Relaxed structures: amorphous Fe43Co38B19

A learned potential made each cell by melting and quenching, and DFT then relaxed it at 0 K.

A cell of the glass, with its volume free (B19Co37Fe42), relaxed in r2SCAN:
98
Lattice="10.0137 0 0 0 10.0137 0 0 0 10.0137" pbc="T T T"
Co 2.132 0.48 0.086
Co 4.154 6.347 0.098
Fe 2.534 4.157 0.243
Co 6.185 5.23 0.315
B 7.829 0.202 0.384
Co 0.77 2.644 0.396
Fe 6.188 2.659 0.486
Co 9.994 7.183 0.506
Fe 2.09 8.167 0.593
Co 9.854 0.229 0.775
Co 6.187 7.728 0.911
Fe 8.244 4.061 0.973
B 3.65 9.907 1.294
Co 5.792 0.109 1.439
Fe 3.394 2.009 1.468
Fe 0.325 5.125 1.593
Co 7.77 1.565 1.841
Co 7.797 6.303 1.806
Fe 2.75 5.841 1.876
B 1.131 1.558 2.011
Fe 4.522 4.046 1.952
B 0.242 8.708 2.077
Co 8.114 8.934 2.079
Fe 4.012 8.005 2.163
Co 5.362 6.003 2.635
Fe 1.968 9.817 2.579
Fe 9.666 2.963 2.699
Fe 2.032 3.568 2.711
Co 1.551 7.405 2.927
Fe 5.7 2.231 3.06
Fe 9.458 0.513 3.215
Co 7.382 3.925 3.226
Co 6.129 8.135 3.223
Fe 4.286 0.202 3.263
Fe 9.366 7.177 3.287
B 1.222 5.414 3.502
B 7.928 1.989 3.799
Co 6.799 0.316 3.869
Co 9.335 5.031 4.138
Fe 3.244 5.349 4.149
Co 7.231 6.192 4.138
Co 1.407 1.645 4.156
Co 3.678 2.619 4.276
Fe 3.1 8.096 4.423
Co 8.084 8.554 4.601
Fe 0.716 9.108 4.621
Co 5.424 4.229 4.696
B 5.172 0.958 5.008
Co 9.172 2.915 5.07
Co 5.144 6.493 5.077
Fe 1.369 3.858 5.183
Co 5.143 8.876 5.198
Co 3.066 0.361 5.315
Fe 1.012 6.58 5.305
Fe 8.644 0.679 5.527
Fe 6.712 2.328 5.521
B 8.829 6.6 5.501
Fe 7.446 4.785 6.036
B 2.523 2.244 6.081
Co 7.079 7.337 6.318
Fe 3.646 4.169 6.363
Fe 3.185 6.737 6.434
Fe 0.712 0.968 6.51
Co 9.447 8.437 6.555
Fe 1.943 8.743 6.63
Fe 6.697 9.865 6.605
Fe 4.563 1.865 6.722
Fe 9.729 4.991 6.725
B 1.734 5.192 6.835
B 5.129 7.599 6.815
B 5.749 3.648 6.915
Fe 9.169 2.721 7.39
Fe 5.392 5.599 7.487
Co 4.353 9.349 7.457
Fe 2.588 0.954 7.841
Co 1.619 3.239 7.762
B 7.819 8.495 7.849
Fe 6.658 2.032 8.03
Co 8.556 6.549 8.04
Co 8.715 0.345 8.133
Fe 1.029 6.86 8.058
B 4.025 7.355 8.237
Co 2.965 5.446 8.388
Fe 7.477 4.326 8.537
Co 6.132 7.543 8.586
B 2.668 8.835 8.609
B 0.546 1.356 8.747
Fe 0.603 9.147 8.683
Fe 4.606 3.542 8.791
Co 6.432 9.925 9.021
Co 0.08 4.817 9.214
Fe 4.493 1.178 9.423
B 2.643 2.326 9.38
Fe 8.6 2.156 9.649
Co 8.168 8.326 9.783
Fe 4.327 8.757 9.798
B 8.359 5.922 9.895
B 1.69 6.058 9.995

A cell of the glass, with its volume free (B19Co39Fe44), relaxed in r2SCAN:
102
Lattice="10.1656 0 0 0 10.1656 0 0 0 10.1656" pbc="T T T"
Co 9.267 5.8 0.096
Fe 2.801 9.097 0.071
B 7.349 9.024 0.216
Fe 8.659 3.152 0.252
Fe 5.297 8.443 0.28
Co 8.284 0.692 0.375
Co 3.112 5.333 0.362
Fe 5.44 5.982 0.548
Co 9.279 8.444 0.588
Fe 0.98 4.117 0.667
Fe 1.127 7.097 0.657
Fe 2.365 1.483 0.77
Co 6.01 0.903 0.884
Fe 6.04 3.6 1.023
B 3.138 3.477 1.057
B 7.812 4.864 1.151
Fe 7.49 7.002 1.372
Co 0.122 1.763 1.56
Co 3.316 7.418 1.69
B 9.526 10.064 1.688
Fe 1.403 9.429 1.912
Fe 4.159 9.843 2.01
Co 7.007 9.179 2.242
Co 4.192 2.243 2.269
Co 9.653 4.028 2.353
Co 7.738 2.702 2.494
Fe 9.622 6.302 2.493
Fe 4.215 4.742 2.562
Co 1.824 5.603 2.593
Fe 5.323 7.108 2.685
Co 1.908 3.272 2.81
B 1.546 7.609 2.79
Fe 6.879 5.216 2.991
B 0.201 0.428 3.083
Fe 6.033 1.147 3.174
Fe 9.551 8.537 3.199
B 5.793 3.295 3.26
Fe 2.306 1.065 3.379
Fe 8.351 0.611 3.507
B 7.251 7.424 3.457
Co 9.988 2.207 4.032
Co 2.929 8.924 4
B 4.196 0.448 4.103
Fe 5.468 8.929 4.125
Fe 3.447 6.681 4.259
Co 8.521 4.292 4.387
Fe 0.629 4.677 4.519
Co 0.873 7.193 4.565
Fe 3.029 4.35 4.729
Fe 8.629 6.552 4.725
Fe 4.42 2.417 4.827
Co 7.721 8.88 4.78
Co 0.838 9.877 4.805
Fe 7.212 2.553 5.047
Fe 5.504 4.614 4.962
Co 1.802 2.446 5.301
Co 6.148 6.824 5.289
Co 5.89 0.648 5.478
B 2.016 5.969 5.673
B 0.315 1.271 5.942
Fe 2.916 0.409 6.054
Co 8.577 0.643 6.066
Fe 4.306 8.2 6.111
Co 9.561 8.417 6.07
Co 9.647 3.126 6.197
Co 7.896 4.766 6.601
Co 3.942 5.705 6.638
Co 0.006 6.006 6.57
Fe 1.979 7.881 6.582
Fe 1.648 4.391 6.886
Fe 6.598 9.117 6.856
Fe 5.897 3.303 7.025
B 6.008 5.438 7.001
Fe 7.837 7.072 6.988
Co 3.51 2.952 7.095
B 7.073 1.227 7.318
B 7.951 2.82 7.272
Co 0.612 9.966 7.309
Fe 4.909 1.13 7.543
Fe 1.164 2.087 7.641
Fe 5.497 7.058 8.18
Co 4.136 9.152 8.151
B 2.955 5.099 8.347
B 9.051 5.947 8.279
Co 9.127 1.552 8.371
Fe 9.736 3.958 8.435
B 2.004 9.026 8.384
Co 8.549 9.427 8.358
Fe 0.082 7.772 8.482
Co 2.733 0.846 8.658
Fe 4.841 4.592 8.789
Co 1.122 5.703 8.853
Fe 7.217 4.913 9.001
Co 3.189 7.104 8.958
Fe 6.332 10.091 8.977
Co 6.813 2.384 9.063
Co 2.393 3.353 9.19
Co 7.579 7.363 9.242
Fe 0.509 0.024 9.744
B 0.473 2.304 9.698
Fe 4.502 2.326 9.765
B 4.366 0.221 9.898

A cell of the glass, with its volume free (B19Co37Fe42), relaxed in r2SCAN:
98
Lattice="10.0204 0 0 0 10.0204 0 0 0 10.0204" pbc="T T T"
Fe 7.759 5.874 0
Fe 1.581 8.744 0.039
Co 2.01 6.321 0.079
Co 5.302 1.774 0.486
Fe 9.44 2.523 0.6
Fe 9.568 10.018 0.653
Co 5.961 9.341 0.777
Co 7.477 1.161 0.874
B 8.792 4.35 0.94
Co 6.601 3.886 1.042
Fe 3.148 2.333 1.105
Fe 3.782 7.911 1.136
Fe 1.348 4.032 1.188
Fe 4.035 4.819 1.181
Fe 9.981 6.029 1.396
B 9.952 8.113 1.375
Fe 5.858 6.58 1.559
Co 7.898 8.066 1.655
Co 2.09 0.098 1.796
Co 4.328 0.326 2.06
B 2.245 5.746 2.069
B 8.955 1.261 2.282
Co 1.592 7.625 2.318
Fe 0.873 1.973 2.542
Co 7.878 5.421 2.475
Co 8.054 3.036 2.695
Fe 5.488 2.327 2.817
Fe 9.929 9.559 2.926
Fe 5.651 8.607 2.969
Co 3.892 6.534 3.107
Fe 2.886 3.945 3.241
Co 10.019 4.347 3.204
Fe 5.642 4.647 3.303
Fe 7.265 0.528 3.376
Fe 9.331 7.158 3.446
Co 2.975 1.677 3.606
Fe 3.098 8.795 3.624
B 7.8 8.562 3.706
Fe 6.68 6.772 3.971
Fe 1.465 5.951 4.098
B 0.998 8.177 4.266
Fe 4.698 0.363 4.417
Co 9.282 1.685 4.398
Co 1.647 0.094 4.915
Co 1.107 2.996 4.934
Co 7.261 3.009 4.905
Co 4.727 2.966 4.974
Fe 8.262 5.208 4.953
Fe 3.636 5.455 5.147
Fe 9.24 9.364 5.091
B 8.134 7.507 5.238
Fe 4.746 7.672 5.153
B 6.098 1.423 5.287
B 0.179 4.841 5.421
Fe 6.707 9.233 5.393
B 2.859 3.573 5.538
Fe 5.937 4.967 5.688
Co 0.048 7.005 5.765
Fe 2.417 7.653 5.768
B 3.523 9.45 5.818
Co 3.066 1.614 6.086
Fe 7.788 1.094 6.428
B 0.745 8.867 6.522
Co 6.643 7.176 6.632
Fe 0.368 1.087 6.689
Co 9.334 3.393 6.695
Co 1.648 5.204 6.683
Co 5.087 0.338 6.822
B 7.488 4.108 6.759
B 4.775 6.23 6.851
Co 5.988 2.76 7.139
Co 4.003 4.163 7.132
Fe 8.649 8.46 7.146
Fe 1.709 2.996 7.423
Fe 8.839 5.751 7.395
Fe 4.372 8.18 7.448
Co 2.433 9.637 7.549
B 6.531 9.012 7.586
Fe 1.304 7.233 7.942
Co 6.347 5.302 8.044
Fe 3.81 1.839 8.379
B 7.63 7.145 8.403
Co 0.192 9.521 8.425
B 9.981 2.701 8.512
Co 8.679 1.221 8.597
Co 6.299 0.85 8.699
Fe 3.958 6.005 8.784
Fe 7.861 3.483 8.876
Fe 0.174 4.734 9.144
B 3.178 7.953 9.052
Co 2.64 4.011 9.235
Co 5.035 3.632 9.251
Fe 5.784 7.565 9.281
Co 7.766 9.084 9.315
Fe 1.447 1.449 9.503
Co 9.493 7.403 9.503
Co 3.778 9.91 9.68
B 5.686 5.41 9.933

A cell of the glass, with its volume free (B19Co39Fe44), relaxed in r2SCAN:
102
Lattice="10.1799 0 0 0 10.1799 0 0 0 10.1799" pbc="T T T"
Fe 7.322 6.385 0.049
Fe 8.961 4.137 0.076
Co 0.711 2.064 0.244
Co 2.024 6.841 0.228
Co 3.154 8.916 0.182
Co 8.507 1.566 0.271
Co 8.399 8.855 0.362
Fe 3.328 3.333 0.572
B 9.817 0.148 0.739
Co 9.803 6.839 0.691
Co 6.377 0.967 0.83
B 3.262 5.456 0.943
Fe 1.177 4.7 1.025
Co 5.298 5.16 1.012
Fe 6.021 8.713 1.08
Co 4.039 1.116 1.398
B 7.27 4.62 1.387
Fe 1.635 0.005 1.571
B 9.909 3.184 1.718
Co 4.094 7.071 1.791
B 6.108 6.724 1.942
Fe 5.569 3.142 2.071
Fe 7.92 2.763 2.23
Co 9.138 5.083 2.194
Fe 1.684 7.768 2.228
Fe 1.749 2.715 2.334
Co 9.85 8.889 2.336
Co 9.914 1.26 2.45
Co 7.946 7.27 2.534
Fe 3.841 9.234 2.547
Fe 7.769 10.07 2.507
Co 3.407 4.605 2.749
B 9.997 6.837 2.783
B 3.797 2.558 3.017
Fe 5.554 1.021 3.298
Co 7.048 4.871 3.346
Fe 2.744 0.89 3.501
Co 1.312 5.533 3.479
Co 5.951 8.333 3.58
Fe 5.136 5.943 3.738
Co 9.953 3.475 3.825
B 6.736 2.738 3.895
Co 3.221 7.346 3.982
B 0.885 1.771 4.062
B 2.27 9.191 4.135
Fe 8.325 1.433 4.401
Co 4.996 3.491 4.449
Co 9.268 5.842 4.467
Fe 0.692 7.745 4.514
B 6.865 9.999 4.54
Fe 8.454 8.601 4.615
Fe 0.294 10.065 4.558
Fe 2.385 3.103 4.659
B 4.066 1.678 4.967
Fe 4.376 9.681 4.994
B 0.936 4.521 5.21
Fe 3.131 5.286 5.183
Fe 7.194 6.633 5.318
Fe 7.661 3.881 5.352
Co 2.308 0.72 5.742
Fe 6.174 1.432 5.689
Co 4.869 7.347 5.653
Fe 0.292 2.393 5.942
B 9.263 7 6.116
Co 2.548 8.316 6.058
Co 5.648 5.018 6.18
Co 1.094 6.298 6.287
Co 6.384 9.152 6.326
Co 8.546 0.08 6.428
Co 9.539 4.713 6.532
Fe 3.991 3.16 6.643
B 0.549 0.362 6.719
B 8.091 8.102 6.821
Co 8.349 2.325 6.852
Co 0.062 8.599 6.912
Fe 4.288 0.791 7.236
Fe 1.833 4.164 7.159
Fe 3.777 6.144 7.278
Fe 6.217 3.032 7.462
Fe 6.331 6.844 7.692
Co 4.317 8.556 7.688
Co 1.701 1.863 7.779
Co 2.067 9.704 7.955
Fe 7.81 4.835 8.079
Fe 1.971 7.376 8.249
Fe 9.958 3.129 8.345
Co 6.872 0.917 8.37
Fe 9.125 7.155 8.515
Fe 9.687 0.579 8.566
B 3.223 3.061 8.585
Co 7.039 8.759 8.743
B 8.041 2.648 8.779
Fe 5.25 4.772 8.784
Co 0.452 5.362 8.862
Fe 2.9 5.097 9.147
B 1.633 3.465 9.286
Fe 4.913 2.11 9.368
Co 5.023 9.905 9.43
Fe 4.67 7.091 9.604
Fe 2.717 1.048 9.668
Fe 0.659 8.855 9.805
Fe 6.709 3.348 10.074
